Relaxed crystal structures

NaLaCuTe4 (P4/nmm), relaxed in r2SCAN:
{"group": "P4/nmm", "origin": 2, "cell": {"a": 4.426, "c": 20.502}, "sites": [["Cu", "2a", 0.75, 0.25, 0], ["Te", "2c", 0.25, 0.25, 0.0739], ["Na", "2c", 0.75, 0.75, 0.1265], ["Te", "4f", 0.75, 0.25, 0.2667], ["La", "2c", 0.25, 0.25, 0.3944], ["Te", "2c", 0.75, 0.75, 0.4403]]}

NaLa2CuTe6 (P4/nmm), relaxed in r2SCAN:
{"group": "P4/nmm", "origin": 2, "cell": {"a": 4.491, "c": 29.497}, "sites": [["Cu", "2a", 0.75, 0.25, 0], ["Te", "2c", 0.25, 0.25, 0.0494], ["Na", "2c", 0.75, 0.75, 0.0869], ["Te", "4f", 0.75, 0.25, 0.1802], ["La", "2c", 0.25, 0.25, 0.2669], ["Te", "2c", 0.75, 0.75, 0.2989], ["Te", "2c", 0.25, 0.25, 0.3824], ["La", "2c", 0.75, 0.75, 0.4119], ["Te", "2b", 0.75, 0.25, 0.5]]}

NaBaCu (P-3m1), relaxed in r2SCAN:
{"group": "P-3m1", "cell": {"a": 4.394, "c": 13.897}, "sites": [["Cu", "2d", "1/3", "2/3", 0.0002], ["Ba", "2c", 0, 0, 0.1499], ["Na", "2d", "1/3", "2/3", 0.4014]]}

K7NaBaCu (P-3m1), relaxed in r2SCAN:
{"group": "P-3m1", "cell": {"a": 4.585, "c": 69.205}, "sites": [["Cu", "2d", "1/3", "2/3", 0.0001], ["Ba", "2c", 0, 0, 0.0291], ["Na", "2d", "1/3", "2/3", 0.0784], ["K", "2d", "2/3", "1/3", 0.1262], ["K", "2c", 0, 0, 0.1835], ["K", "2d", "1/3", "2/3", 0.2411], ["K", "2d", "2/3", "1/3", 0.2987], ["K", "2c", 0, 0, 0.3563], ["K", "2d", "1/3", "2/3", 0.4138], ["K", "2d", "2/3", "1/3", 0.4713]]}

Rb7NaBaCu (P-3m1), relaxed in r2SCAN:
{"group": "P-3m1", "cell": {"a": 4.792, "c": 73.284}, "sites": [["Cu", "2d", "1/3", "2/3", 0.0001], ["Ba", "2c", 0, 0, 0.0265], ["Na", "2d", "1/3", "2/3", 0.0716], ["Rb", "2d", "2/3", "1/3", 0.1181], ["Rb", "2c", 0, 0, 0.1772], ["Rb", "2d", "1/3", "2/3", 0.2359], ["Rb", "2d", "2/3", "1/3", 0.2946], ["Rb", "2c", 0, 0, 0.3533], ["Rb", "2d", "1/3", "2/3", 0.412], ["Rb", "2d", "2/3", "1/3", 0.4707]]}
